Relaxed structures: R-3m MgAl2Se4(0001) on P42/m La2Pd2O5(100)

6 cells of MgAl2Se4(0001) on 2 of La2Pd2O5(100), with [10-10] along [010]; the film is strained by −0.5% and −3.5% in the plane and +1.4% along its normal. The learned potential PET-MAD placed the film on the substrate, for up to three pairs of terminations. DFT then relaxed up to 6 Å on each side of the interface, with the rest of the substrate held and the rest of the film rigid, and the same atoms of each slab alone.

The strained slab of R-3m MgAl2Se4(0001) alone (24 Al, 12 Mg and 48 Se atoms), relaxed in r2SCAN+rVV10:
84
Lattice="0 6.6778 0 -11.2216 0 0 0 0 35.84" pbc="T T F"
Se -10.163 1.3 6.572
Se -6.424 1.3 6.572
Se -2.682 1.3 6.572
Se -8.293 4.639 6.572
Se -4.553 4.638 6.571
Se -0.812 4.639 6.572
Al -8.294 2.429 7.664
Al -4.553 2.429 7.664
Al -0.813 2.429 7.665
Al -10.165 5.769 7.665
Al -6.423 5.769 7.664
Al -2.683 5.768 7.664
Se -8.299 2.529 9.942
Se -4.559 2.529 9.942
Se -0.818 2.529 9.942
Se -10.17 5.868 9.941
Se -6.429 5.868 9.942
Se -2.689 5.868 9.942
Mg -10.171 1.394 11.398
Mg -6.43 1.394 11.398
Mg -2.689 1.394 11.398
Mg -8.3 4.733 11.398
Mg -4.56 4.733 11.398
Mg -0.819 4.733 11.398
Se -8.3 0.255 12.857
Se -4.56 0.255 12.857
Se -0.819 0.255 12.857
Se -10.171 3.594 12.857
Se -6.43 3.594 12.857
Se -2.689 3.594 12.857
Al -8.299 0.292 15.14
Al -4.559 0.292 15.14
Al -0.818 0.292 15.14
Al -10.169 3.631 15.14
Al -6.429 3.631 15.14
Al -2.688 3.631 15.14
Se -10.169 1.423 16.228
Se -6.429 1.423 16.228
Se -2.688 1.423 16.228
Se -8.299 4.761 16.228
Se -4.559 4.761 16.228
Se -0.818 4.761 16.228
Se -8.299 0.254 19.611
Se -4.559 0.254 19.611
Se -0.818 0.254 19.611
Se -10.17 3.592 19.611
Se -6.429 3.592 19.611
Se -2.689 3.592 19.611
Al -10.17 1.385 20.699
Al -6.429 1.385 20.699
Al -2.689 1.385 20.699
Al -8.3 4.723 20.699
Al -4.559 4.723 20.699
Al -0.818 4.723 20.699
Se -10.171 1.42 22.981
Se -6.43 1.42 22.981
Se -2.69 1.42 22.981
Se -8.3 4.759 22.981
Se -4.56 4.759 22.981
Se -0.819 4.759 22.981
Mg -8.3 0.281 24.44
Mg -4.56 0.281 24.44
Mg -0.819 0.281 24.44
Mg -10.171 3.62 24.44
Mg -6.43 3.62 24.44
Mg -2.689 3.62 24.44
Se -8.3 2.485 25.898
Se -4.559 2.485 25.898
Se -0.818 2.485 25.898
Se -10.17 5.824 25.898
Se -6.429 5.824 25.898
Se -2.689 5.824 25.898
Al -8.295 2.584 28.176
Al -4.555 2.584 28.176
Al -0.814 2.584 28.176
Al -10.165 5.923 28.176
Al -6.425 5.923 28.176
Al -2.684 5.923 28.176
Se -8.295 0.375 29.269
Se -4.554 0.375 29.269
Se -0.814 0.375 29.269
Se -10.165 3.714 29.269
Se -6.424 3.714 29.269
Se -2.684 3.714 29.269
